Relaxed structures from a DFT study of these cases:
- (cyclopentadienyl)tris(dimethylamido)hafnium adsorbed on a full inhibitor layer of butanoic acid (bound by nPrCOOH → C4H7O2* + ½ H2; 6.3 per nm²) on bare Ru(0001)
- the reaction HfCp(NMe2)3 → Hf(C5H5)(NMe2)2* + NMe2* (HfCp(NMe2)3 = (cyclopentadienyl)tris(dimethylamido)hafnium) at a full inhibitor layer of butanoic acid (bound by nPrCOOH → C4H7O2* + ½ H2; 6.3 per nm²) on bare Ru(0001)
- the reaction HfCp(NMe2)3 → C11H22HfN3* + H* (by C-H scission; HfCp(NMe2)3 = (cyclopentadienyl)tris(dimethylamido)hafnium) at a full inhibitor layer of butanoic acid (bound by nPrCOOH → C4H7O2* + ½ H2; 6.3 per nm²) on bare Ru(0001)
- the reaction [C4H7O2]* + HfCp(NMe2)3 → NMe2* + [C4H7O2]Hf(C5H5)(NMe2)2* (HfCp(NMe2)3 = (cyclopentadienyl)tris(dimethylamido)hafnium) at a full inhibitor layer of butanoic acid (bound by nPrCOOH → C4H7O2* + ½ H2; 6.3 per nm²) on bare Ru(0001)
- (cyclopentadienyl)tris(dimethylamido)hafnium adsorbed on a full inhibitor layer of butanoic acid (bound by nPrCOOH → C4H7O2* + ½ H2; 6.3 per nm²), less one molecule per cell, on bare Ru(0001)
- the reaction HfCp(NMe2)3 → C11H22HfN3* + H* (by C-H scission; HfCp(NMe2)3 = (cyclopentadienyl)tris(dimethylamido)hafnium) at a full inhibitor layer of butanoic acid (bound by nPrCOOH → C4H7O2* + ½ H2; 6.3 per nm²), less one molecule per cell, on bare Ru(0001)
- the reaction HfCp(NMe2)3 → Hf(C5H5)(NMe2)2* + NMe2* (HfCp(NMe2)3 = (cyclopentadienyl)tris(dimethylamido)hafnium) at a full inhibitor layer of butanoic acid (bound by nPrCOOH → C4H7O2* + ½ H2; 6.3 per nm²), less one molecule per cell, on bare Ru(0001)
- the reaction [C4H7O2]* + HfCp(NMe2)3 → NMe2* + [C4H7O2]Hf(C5H5)(NMe2)2* (HfCp(NMe2)3 = (cyclopentadienyl)tris(dimethylamido)hafnium) at a full inhibitor layer of butanoic acid (bound by nPrCOOH → C4H7O2* + ½ H2; 6.3 per nm²), less one molecule per cell, on bare Ru(0001)

They can include metastable forms and reference structures, such as a clean host or a free molecule. Learned potentials proposed many of the starting structures, and made any amorphous part.

A slab (C51H93HfN3O20Ru100), relaxed in r2SCAN+rVV10 with the first 50 atoms held:
268
Lattice="13.485 0 0 -6.7425 11.6784 0 0 0 32.5" pbc="T T F"
Ru 0 1.557 6
Ru 2.697 1.557 6
Ru 5.394 1.557 6
Ru 8.091 1.557 6
Ru 10.788 1.557 6
Ru -1.349 3.893 6
Ru 1.348 3.893 6
Ru 4.045 3.893 6
Ru 6.742 3.893 6
Ru 9.439 3.893 6
Ru -2.697 6.229 6
Ru 0 6.229 6
Ru 2.697 6.229 6
Ru 5.394 6.229 6
Ru 8.091 6.229 6
Ru -4.046 8.564 6
Ru -1.349 8.564 6
Ru 1.348 8.564 6
Ru 4.045 8.564 6
Ru 6.742 8.564 6
Ru -5.394 10.9 6
Ru -2.697 10.9 6
Ru 0 10.9 6
Ru 2.697 10.9 6
Ru 5.394 10.9 6
Ru 1.348 0.779 8.126
Ru 4.045 0.779 8.126
Ru 6.742 0.779 8.126
Ru 9.439 0.779 8.126
Ru 12.136 0.779 8.126
Ru 0 3.114 8.126
Ru 2.697 3.114 8.126
Ru 5.394 3.114 8.126
Ru 8.091 3.114 8.126
Ru 10.788 3.114 8.126
Ru -1.349 5.45 8.126
Ru 1.348 5.45 8.126
Ru 4.045 5.45 8.126
Ru 6.742 5.45 8.126
Ru 9.439 5.45 8.126
Ru -2.697 7.786 8.126
Ru 0 7.786 8.126
Ru 2.697 7.786 8.126
Ru 5.394 7.786 8.126
Ru 8.091 7.786 8.126
Ru -4.046 10.121 8.126
Ru -1.349 10.121 8.126
Ru 1.348 10.121 8.126
Ru 4.045 10.121 8.126
Ru 6.742 10.121 8.126
Ru 0.007 1.558 10.258
Ru 2.694 1.56 10.253
Ru 5.401 1.554 10.258
Ru 8.087 1.554 10.264
Ru 10.786 1.558 10.253
Ru -1.341 3.891 10.258
Ru 1.344 3.89 10.263
Ru 4.044 3.894 10.252
Ru 6.75 3.893 10.257
Ru 9.436 3.896 10.252
Ru -2.698 6.23 10.253
Ru 0.007 6.23 10.258
Ru 2.693 6.232 10.252
Ru 5.401 6.226 10.257
Ru 8.087 6.225 10.262
Ru -4.049 8.568 10.252
Ru -1.341 8.562 10.258
Ru 1.344 8.562 10.264
Ru 4.044 8.565 10.252
Ru 6.749 8.565 10.257
Ru -5.398 10.898 10.263
Ru -2.698 10.901 10.253
Ru 0.007 10.901 10.259
Ru 2.693 10.903 10.253
Ru 5.401 10.898 10.257
Ru 1.351 0.763 12.306
Ru 4.042 0.776 12.26
Ru 6.748 0.795 12.32
Ru 9.463 0.766 12.298
Ru 12.109 0.796 12.29
Ru 0.006 3.129 12.32
Ru 2.721 3.102 12.297
Ru 5.367 3.131 12.288
Ru 8.093 3.097 12.303
Ru 10.784 3.112 12.259
Ru 1.35 5.432 12.302
Ru 4.042 5.448 12.259
Ru 9.464 5.436 12.297
Ru -1.375 5.468 12.29
Ru 6.748 5.464 12.316
Ru -2.701 7.783 12.259
Ru 0.006 7.802 12.32
Ru 2.721 7.773 12.296
Ru 5.367 7.803 12.289
Ru 8.092 7.767 12.3
Ru -4.022 10.108 12.297
Ru -1.376 10.139 12.291
Ru 1.35 10.104 12.305
Ru 4.042 10.119 12.259
Ru 6.749 10.138 12.316
O 1.28 0.595 14.37
O 9.68 0.647 14.382
O 11.904 0.934 14.369
O 6.822 1.023 14.399
O 8.022 2.927 14.364
O 2.939 2.986 14.38
O 5.163 3.273 14.364
O 0.08 3.353 14.402
O 1.28 5.256 14.358
O 9.682 5.312 14.381
O -1.58 5.606 14.369
O 6.821 5.683 14.396
O 8.023 7.585 14.354
O 2.936 7.653 14.379
O 5.159 7.944 14.37
O 0.079 8.029 14.401
O 1.278 9.934 14.365
O -3.809 9.978 14.38
O -1.586 10.276 14.372
O 6.826 10.366 14.389
C 4.049 3.17 14.95
C 7.396 6.663 14.949
C 10.79 0.826 14.954
C 7.394 2.004 14.956
C 0.654 4.333 14.954
C -2.694 5.495 14.954
C 4.044 7.837 14.953
C 0.649 9.011 14.957
C -2.702 10.166 14.955
C -6.088 11.343 14.953
H 3.139 0.641 16.222
H 4.881 0.646 16.209
H 11.625 2.974 16.216
H 4.884 5.329 16.16
H -1.871 7.648 16.2
H 4.852 9.999 16.22
H 9.886 2.958 16.294
H 3.147 5.318 16.297
H -3.608 7.628 16.311
H 3.114 9.966 16.288
C 10.784 1.025 16.44
C 4.046 3.384 16.433
C -2.701 5.695 16.439
C 4.03 8.04 16.437
C -2.715 10.382 16.438
C 7.354 2.078 16.463
C 0.619 4.42 16.461
C 7.355 6.753 16.454
H 6.58 8.737 16.517
C 0.6 9.092 16.464
H -0.156 11.086 16.548
C -6.134 11.39 16.459
H -0.116 1.719 16.598
H 6.606 4.075 16.588
H 1.568 6.328 16.611
H -0.148 6.409 16.561
H 8.295 8.664 16.592
C 4.014 0.206 16.71
C 10.78 2.521 16.74
H 8.32 3.973 16.689
C 4.055 4.884 16.717
C -2.705 7.191 16.739
C 4.009 9.535 16.738
H 1.555 10.992 16.691
H 6.468 1.55 16.816
H 8.201 1.496 16.834
H 1.469 3.844 16.837
H -0.265 3.895 16.824
H 6.471 6.227 16.816
H 8.208 6.186 16.839
H 1.448 8.518 16.847
H -0.286 8.56 16.813
H -5.288 10.804 16.825
H 6.466 10.845 16.788
H 9.901 0.551 16.867
H 11.663 0.558 16.876
H 1.586 1.581 16.864
H 3.161 2.921 16.867
H 4.924 2.917 16.872
H -1.82 5.232 16.879
H 9.902 5.221 16.868
H 3.151 7.558 16.862
H 4.913 7.585 16.88
H -3.596 9.908 16.87
H -1.834 9.931 16.887
C 7.408 3.484 17.029
C 0.673 5.839 16.995
C 7.397 8.177 16.971
C 0.637 10.505 17.016
C 0.635 1.094 17.081
C 4.026 0.493 18.203
C 10.845 2.786 18.239
C 4.172 5.16 18.21
C -2.611 7.453 18.235
C 4.065 9.789 18.238
H 3.91 1.554 18.426
C 7.327 3.476 18.548
H 10.576 3.813 18.491
C 0.637 5.877 18.514
H 3.928 6.193 18.463
C 7.342 8.243 18.488
H -2.828 8.492 18.486
C 0.522 10.522 18.534
H 3.84 10.825 18.496
C 0.409 1 18.582
H 11.848 2.6 18.626
H 5.182 4.958 18.569
H -1.614 7.22 18.612
H 5.054 9.554 18.634
H 4.961 0.158 18.655
H -3.529 11.644 18.71
H 12.927 0.538 18.803
H 10.162 2.124 18.779
H 3.495 4.516 18.775
H -3.319 6.827 18.785
H 3.348 9.155 18.766
H 7.376 9.28 18.835
H 6.383 3.042 18.894
H 1.465 5.312 18.946
H -0.287 5.434 18.9
H 0.699 6.9 18.895
H 8.186 7.72 18.94
H 6.428 7.786 18.879
H -0.414 10.064 18.868
H 0.553 11.541 18.928
H 8.131 2.879 18.983
H 7.402 4.484 18.964
H 1.336 9.963 19
H 1.175 0.389 19.068
H 0.428 1.977 19.066
H 2.209 3.014 19.804
H -3.58 9.919 20.157
H -0.086 3.626 20.527
H 6.312 10.437 20.607
H 3.244 2.101 20.905
C 2.463 2.863 20.867
H -5.101 9.526 20.964
H 11.959 1.155 21.062
C -4.079 9.858 21.136
H -2.106 11.644 21.136
H 2.891 3.81 21.232
N 1.302 2.471 21.638
C 0.28 3.491 21.558
C 6.153 10.883 21.577
H -3.556 9.071 21.703
C 12.309 0.466 21.817
N -4.042 11.123 21.835
H 0.667 4.469 21.883
C -2.655 11.497 22.079
H -0.575 3.248 22.189
Hf 1.249 0.673 22.609
H -2.127 10.713 22.643
H 4.151 0.743 22.657
C 6.498 10.314 22.828
H 6.976 9.357 22.98
C 12.301 0.685 23.214
H 11.93 1.563 23.722
C 6.13 11.227 23.84
H 1.972 3.299 24.217
N 2.126 1.218 24.37
C 2.259 2.538 24.944
H -4.292 10.875 24.852
H 6.271 11.094 24.902
C 2.529 0.19 25.306
H 3.297 2.737 25.253
H 3.576 0.324 25.62
H 1.631 2.664 25.84
H 1.914 0.191 26.22

A slab (C47H86HfN3O18Ru100), relaxed in r2SCAN+rVV10 with the first 50 atoms held:
255
Lattice="13.485 0 0 -6.7425 11.6784 0 0 0 32.5" pbc="T T F"
Ru 0 1.557 6
Ru 2.697 1.557 6
Ru 5.394 1.557 6
Ru 8.091 1.557 6
Ru 10.788 1.557 6
Ru -1.349 3.893 6
Ru 1.348 3.893 6
Ru 4.045 3.893 6
Ru 6.742 3.893 6
Ru 9.439 3.893 6
Ru -2.697 6.229 6
Ru 0 6.229 6
Ru 2.697 6.229 6
Ru 5.394 6.229 6
Ru 8.091 6.229 6
Ru -4.046 8.564 6
Ru -1.349 8.564 6
Ru 1.348 8.564 6
Ru 4.045 8.564 6
Ru 6.742 8.564 6
Ru -5.394 10.9 6
Ru -2.697 10.9 6
Ru 0 10.9 6
Ru 2.697 10.9 6
Ru 5.394 10.9 6
Ru 1.348 0.779 8.126
Ru 4.045 0.779 8.126
Ru 6.742 0.779 8.126
Ru 9.439 0.779 8.126
Ru 12.136 0.779 8.126
Ru 0 3.114 8.126
Ru 2.697 3.114 8.126
Ru 5.394 3.114 8.126
Ru 8.091 3.114 8.126
Ru 10.788 3.114 8.126
Ru -1.349 5.45 8.126
Ru 1.348 5.45 8.126
Ru 4.045 5.45 8.126
Ru 6.742 5.45 8.126
Ru 9.439 5.45 8.126
Ru -2.697 7.786 8.126
Ru 0 7.786 8.126
Ru 2.697 7.786 8.126
Ru 5.394 7.786 8.126
Ru 8.091 7.786 8.126
Ru -4.046 10.121 8.126
Ru -1.349 10.121 8.126
Ru 1.348 10.121 8.126
Ru 4.045 10.121 8.126
Ru 6.742 10.121 8.126
Ru 0.004 1.556 10.243
Ru 8.086 1.553 10.248
Ru 9.439 3.896 10.247
Ru 4.042 8.567 10.244
Ru 2.695 1.562 10.253
Ru 5.401 1.553 10.257
Ru 10.787 1.558 10.251
Ru -1.343 3.889 10.258
Ru 1.348 3.888 10.259
Ru 4.046 3.893 10.255
Ru 6.751 3.894 10.257
Ru -2.699 6.228 10.256
Ru 0.006 6.229 10.26
Ru 2.695 6.231 10.252
Ru 5.401 6.226 10.259
Ru 8.086 6.223 10.264
Ru -4.049 8.567 10.252
Ru -1.341 8.564 10.265
Ru 1.345 8.564 10.27
Ru 6.747 8.567 10.261
Ru -5.399 10.896 10.262
Ru -2.698 10.899 10.258
Ru 0.006 10.897 10.267
Ru 2.695 10.9 10.256
Ru 5.398 10.893 10.255
Ru 1.342 0.766 12.299
Ru 4.043 0.776 12.261
Ru 6.763 0.784 12.321
Ru 9.482 0.771 12.27
Ru 12.08 0.787 12.265
Ru -0.004 3.114 12.315
Ru 2.731 3.102 12.308
Ru 5.382 3.125 12.29
Ru 8.113 3.08 12.297
Ru 10.791 3.073 12.268
Ru 1.352 5.429 12.298
Ru 4.045 5.448 12.261
Ru 9.465 5.432 12.301
Ru -1.375 5.461 12.294
Ru 6.751 5.463 12.325
Ru -2.702 7.783 12.264
Ru 0.004 7.799 12.323
Ru 2.724 7.775 12.302
Ru 5.362 7.81 12.294
Ru 8.092 7.768 12.298
Ru -4.036 10.113 12.297
Ru -1.39 10.138 12.313
Ru 1.354 10.111 12.326
Ru 4.037 10.165 12.275
Ru 6.729 10.152 12.319
O 8.146 2.836 14.346
O 8.024 7.602 14.345
O 1.176 0.669 14.363
O 6.917 0.955 14.407
O 2.995 3.001 14.405
O 5.228 3.216 14.366
O 0.119 3.328 14.373
O 1.292 5.246 14.354
O 9.68 5.312 14.389
O -1.576 5.546 14.377
O 6.841 5.69 14.412
O 2.934 7.64 14.381
O 5.158 7.919 14.379
O 0.067 8.012 14.4
O 1.252 9.925 14.397
O -3.893 10.045 14.369
O -1.661 10.267 14.411
O 6.612 10.517 14.402
C 0.691 4.302 14.938
C -6.374 11.556 14.927
C 7.528 1.916 14.953
C 4.118 3.135 14.966
C -2.69 5.438 14.965
C 7.404 6.683 14.953
C 4.042 7.81 14.961
C 0.627 8.991 14.974
C -2.793 10.189 14.971
H 12.189 1.823 15.268
H 11.281 0.354 15.574
C 12.001 1.048 16.018
H 4.983 5.249 16.186
H -1.843 7.535 16.234
H 3.093 9.922 16.241
C -0.155 0.312 16.273
H 2.97 0.621 16.29
H 4.833 9.972 16.287
H 4.72 0.652 16.404
C 0.678 4.324 16.443
H -3.572 7.529 16.435
C 4.021 8.002 16.448
C 7.592 1.964 16.458
C 4.162 3.297 16.459
H 8.622 3.816 16.502
H 3.27 5.243 16.529
C -2.677 5.579 16.461
H 1.588 6.245 16.534
C 7.369 6.808 16.457
H 8.272 8.744 16.494
H 6.556 8.788 16.506
C 0.56 9.039 16.482
C -2.859 10.364 16.461
H -0.186 11.033 16.561
H 0.565 0.993 16.733
H 6.911 3.98 16.685
H -0.121 6.284 16.722
C 3.964 9.498 16.746
C 3.824 0.172 16.808
H 8.449 1.347 16.757
H 5.054 2.801 16.842
H 1.528 3.714 16.769
H -0.217 3.793 16.775
C 4.217 4.781 16.81
H 6.495 6.28 16.837
H 8.232 6.258 16.846
C -2.653 7.071 16.804
H -0.331 8.499 16.801
H -3.752 9.869 16.842
H 1.522 10.922 16.826
H 6.712 1.467 16.87
H 3.289 2.826 16.91
H -1.794 5.086 16.865
H 9.929 5.105 16.895
H 3.151 7.498 16.87
H 4.914 7.568 16.894
C 7.404 8.253 16.934
H 1.405 8.459 16.863
H -1.984 9.911 16.925
H 6.442 11.128 16.93
H 10.527 2.286 17.003
C 7.761 3.37 17
C 0.764 5.724 17.023
C 0.575 10.439 17.068
C 11.411 1.696 17.26
H -1.36 2.373 17.733
H 11.118 0.962 18.015
C 3.919 9.762 18.243
C 3.717 0.377 18.312
C 4.513 4.988 18.29
C -2.486 7.306 18.297
C 7.926 3.383 18.511
H 5.543 4.713 18.525
C 0.929 5.73 18.534
C 7.42 8.361 18.451
H 3.634 10.79 18.467
H 3.678 1.433 18.583
H 4.363 6.026 18.596
H -1.497 6.991 18.637
H -2.613 8.359 18.558
C 0.36 10.429 18.574
H 3.19 9.109 18.733
H 4.889 9.571 18.708
H -3.933 11.59 18.705
H 8.801 2.801 18.815
H 1.846 5.214 18.83
H 7.44 9.404 18.779
H -0.597 9.969 18.836
H -2.173 11.611 18.83
H 0.469 2.814 18.874
H 3.862 4.363 18.908
H 8.055 4.4 18.894
H -3.221 6.732 18.869
H 0.98 6.75 18.928
H 6.538 7.887 18.894
H 8.298 7.867 18.874
H 7.056 2.948 19.012
H 0.099 5.226 19.037
H 0.367 11.442 18.986
H 1.139 9.859 19.084
H 13.119 0.294 19.295
H -2.003 4.496 19.352
C 0.818 2.145 19.645
C 0.386 0.818 19.866
H 11.021 2.866 19.871
C 11.161 3.894 20.218
H 10.173 4.274 20.522
C 1.787 2.457 20.632
H 2.295 3.406 20.737
C 1.091 0.31 20.985
H 3.726 11.081 20.979
H -0.879 5.992 21.115
H 5.451 10.773 21.232
N -1.384 3.94 21.317
H -5.76 11.003 21.414
C 1.962 1.318 21.451
C 4.562 11.21 21.684
H 9.444 1.385 21.813
Hf -0.405 2.224 21.834
C -1.258 5.274 21.858
N 11.505 0.927 22.009
H -2.233 5.658 22.201
H 2.62 1.241 22.302
C 10.266 1.48 22.539
H 4.316 10.621 22.58
H -0.577 5.276 22.711
H 10.377 2.539 22.781
H 2.056 3.601 23.209
H 9.953 0.953 23.454
N 0.217 2.711 23.716
C 1.46 3.35 24.088
H 11.978 1.922 24.634
H 1.279 4.284 24.64
H 2.073 2.707 24.741
C -0.574 2.422 24.898
H -0.825 3.342 25.447
H -0.03 1.766 25.595

A slab (C47H86HfN3O18Ru100), relaxed in r2SCAN+rVV10 with the first 50 atoms held:
255
Lattice="13.485 0 0 -6.7425 11.6784 0 0 0 32.5" pbc="T T F"
Ru 0 1.557 6
Ru 2.697 1.557 6
Ru 5.394 1.557 6
Ru 8.091 1.557 6
Ru 10.788 1.557 6
Ru -1.349 3.893 6
Ru 1.348 3.893 6
Ru 4.045 3.893 6
Ru 6.742 3.893 6
Ru 9.439 3.893 6
Ru -2.697 6.229 6
Ru 0 6.229 6
Ru 2.697 6.229 6
Ru 5.394 6.229 6
Ru 8.091 6.229 6
Ru -4.046 8.564 6
Ru -1.349 8.564 6
Ru 1.348 8.564 6
Ru 4.045 8.564 6
Ru 6.742 8.564 6
Ru -5.394 10.9 6
Ru -2.697 10.9 6
Ru 0 10.9 6
Ru 2.697 10.9 6
Ru 5.394 10.9 6
Ru 1.348 0.779 8.126
Ru 4.045 0.779 8.126
Ru 6.742 0.779 8.126
Ru 9.439 0.779 8.126
Ru 12.136 0.779 8.126
Ru 0 3.114 8.126
Ru 2.697 3.114 8.126
Ru 5.394 3.114 8.126
Ru 8.091 3.114 8.126
Ru 10.788 3.114 8.126
Ru -1.349 5.45 8.126
Ru 1.348 5.45 8.126
Ru 4.045 5.45 8.126
Ru 6.742 5.45 8.126
Ru 9.439 5.45 8.126
Ru -2.697 7.786 8.126
Ru 0 7.786 8.126
Ru 2.697 7.786 8.126
Ru 5.394 7.786 8.126
Ru 8.091 7.786 8.126
Ru -4.046 10.121 8.126
Ru -1.349 10.121 8.126
Ru 1.348 10.121 8.126
Ru 4.045 10.121 8.126
Ru 6.742 10.121 8.126
Ru 0.004 1.555 10.243
Ru 8.086 1.552 10.249
Ru 9.439 3.896 10.248
Ru 4.042 8.566 10.243
Ru 2.695 1.563 10.253
Ru 5.402 1.552 10.258
Ru 10.787 1.558 10.252
Ru -1.343 3.888 10.259
Ru 1.347 3.886 10.259
Ru 4.046 3.892 10.255
Ru 6.752 3.893 10.256
Ru -2.698 6.227 10.256
Ru 0.008 6.228 10.259
Ru 2.695 6.231 10.252
Ru 5.401 6.225 10.26
Ru 8.086 6.222 10.264
Ru -4.049 8.567 10.253
Ru -1.34 8.564 10.265
Ru 1.345 8.563 10.271
Ru 6.748 8.567 10.261
Ru -5.4 10.894 10.262
Ru -2.698 10.898 10.259
Ru 0.007 10.896 10.266
Ru 2.694 10.9 10.257
Ru 5.399 10.892 10.257
Ru 1.344 0.765 12.297
Ru 4.043 0.775 12.26
Ru 6.762 0.781 12.32
Ru 9.483 0.77 12.271
Ru 12.08 0.786 12.266
Ru -0.005 3.111 12.313
Ru 2.732 3.102 12.308
Ru 5.382 3.125 12.289
Ru 8.113 3.08 12.297
Ru 10.79 3.071 12.268
Ru 1.352 5.428 12.298
Ru 4.045 5.448 12.26
Ru 9.465 5.431 12.301
Ru -1.374 5.461 12.294
Ru 6.75 5.461 12.324
Ru -2.701 7.782 12.263
Ru 0.004 7.796 12.322
Ru 2.724 7.775 12.302
Ru 5.363 7.811 12.294
Ru 8.092 7.766 12.297
Ru -4.037 10.112 12.297
Ru -1.389 10.138 12.313
Ru 1.354 10.112 12.326
Ru 4.037 10.166 12.274
Ru 6.729 10.151 12.319
O 8.144 2.836 14.348
O 8.024 7.598 14.344
O 1.182 0.668 14.361
O 6.921 0.951 14.405
O 2.997 2.999 14.405
O 5.23 3.212 14.365
O 0.117 3.323 14.37
O 1.29 5.24 14.356
O 9.682 5.31 14.388
O -1.575 5.544 14.375
O 6.839 5.688 14.411
O 2.937 7.644 14.383
O 5.16 7.928 14.378
O 0.069 8.01 14.398
O 1.253 9.923 14.399
O -3.893 10.042 14.371
O -1.661 10.261 14.41
O 6.613 10.519 14.4
C 0.691 4.295 14.937
C -6.364 11.552 14.928
C 7.532 1.911 14.953
C 4.121 3.129 14.965
C -2.688 5.435 14.963
C 7.406 6.679 14.952
C 4.046 7.813 14.961
C 0.63 8.986 14.974
C -2.792 10.183 14.971
H 12.217 1.836 15.331
H 11.309 0.359 15.604
C 12.032 1.042 16.061
H 4.998 5.236 16.192
H -1.831 7.523 16.238
C -0.124 0.295 16.286
H 2.994 0.624 16.311
H 3.106 9.915 16.294
H 4.847 9.96 16.331
H 4.747 0.636 16.373
C 0.681 4.307 16.441
H -3.561 7.525 16.444
C 7.604 1.948 16.457
C 4.167 3.287 16.458
H 8.647 3.792 16.533
H 3.283 5.237 16.528
C -2.674 5.571 16.46
C 7.379 6.799 16.456
C 4.03 7.988 16.451
H 8.278 8.737 16.49
H 6.56 8.776 16.523
C 0.57 9.025 16.483
C -2.853 10.358 16.462
H 1.596 6.226 16.553
H -0.189 11.013 16.594
H 0.607 0.967 16.743
H 8.463 1.328 16.745
H 6.933 3.967 16.695
H -0.116 6.269 16.725
C 3.858 0.167 16.806
H 5.06 2.788 16.838
H 1.534 3.698 16.761
H -0.213 3.773 16.774
C 4.227 4.771 16.813
H 8.244 6.248 16.838
H 6.506 6.27 16.84
C -2.642 7.061 16.809
H -0.318 8.48 16.803
C 3.979 9.478 16.782
H -3.752 9.877 16.846
H 1.524 10.912 16.828
H 6.725 1.447 16.87
H 3.294 2.818 16.911
H -1.793 5.072 16.862
H 9.929 5.1 16.892
H 3.159 7.479 16.867
H 4.923 7.543 16.885
C 7.416 8.243 16.938
H 1.419 8.444 16.854
H -1.982 9.891 16.922
H 6.479 11.103 16.934
C 7.775 3.348 17.014
C 0.766 5.705 17.031
H 10.567 2.247 17.102
C 0.585 10.419 17.081
C 11.455 1.651 17.329
H -1.31 2.314 17.814
H 11.173 0.891 18.062
C 3.8 0.378 18.312
C 4.517 4.975 18.293
C -2.47 7.291 18.302
C 3.945 9.702 18.286
C 7.92 3.344 18.527
H 5.541 4.679 18.534
C 0.915 5.699 18.543
C 7.45 8.344 18.456
H 3.671 10.727 18.541
H 3.781 1.435 18.58
H 4.386 6.016 18.598
H -1.481 6.971 18.637
H -2.593 8.343 18.568
C 0.396 10.394 18.591
H 4.916 9.489 18.739
H -3.842 11.601 18.735
H 8.785 2.749 18.836
H 1.83 5.183 18.845
H 3.213 9.042 18.761
H 7.463 9.387 18.788
H -2.077 11.604 18.802
H 0.594 2.8 18.895
H 3.851 4.362 18.907
H 8.052 4.354 18.924
H -3.206 6.716 18.873
H 0.959 6.715 18.946
H 6.579 7.859 18.908
H 8.34 7.859 18.864
H -0.553 9.924 18.864
H 7.039 2.91 19.011
H 0.08 5.188 19.031
H 0.403 11.403 19.012
H 1.189 9.826 19.081
H 13.204 0.285 19.278
H -2.08 4.43 19.361
C 0.923 2.12 19.665
C 0.47 0.793 19.865
H 10.959 2.804 19.911
C 11.12 3.834 20.244
H 10.149 4.223 20.592
C 1.885 2.405 20.667
H 2.401 3.347 20.796
C 1.161 0.26 20.981
H -0.89 5.935 21.046
H 3.83 10.951 21.046
N -1.374 3.883 21.297
H 5.568 10.732 21.297
H -5.702 10.948 21.393
C 2.035 1.252 21.47
C 4.665 11.153 21.735
H 9.463 1.192 21.762
Hf -0.347 2.189 21.794
C -1.221 5.223 21.818
N 11.545 0.895 21.984
H -2.176 5.606 22.214
H 2.683 1.151 22.327
C 10.275 1.41 22.474
H 10.314 2.492 22.612
H -0.488 5.234 22.627
H 4.452 10.599 22.663
H 2.369 3.209 23.348
H 9.993 0.95 23.434
N 0.327 2.79 23.626
C 1.617 3.191 24.137
H 11.828 2.571 24.314
H 1.571 4.201 24.573
C -0.672 2.872 24.678
H 1.971 2.517 24.933
H -0.759 3.898 25.067
H -0.422 2.218 25.527
